Relaxed crystal structures

ThMo2Ge2C (P4/mmm), relaxed in r2SCAN:
{"group": "P4/mmm", "cell": {"a": 4.261, "c": 5.488}, "sites": [["Th", "1a", 0, 0, 0], ["Mo", "2e", 0, 0.5, 0.5], ["Ge", "2h", 0.5, 0.5, 0.2208], ["C", "1b", 0, 0, 0.5]]}

NaRu2Ga2C (P4/mmm), relaxed in r2SCAN:
{"group": "P4/mmm", "cell": {"a": 4.041, "c": 5.655}, "sites": [["Na", "1a", 0, 0, 0], ["Ru", "2e", 0, 0.5, 0.5], ["Ga", "2h", 0.5, 0.5, 0.221], ["C", "1b", 0, 0, 0.5]]}
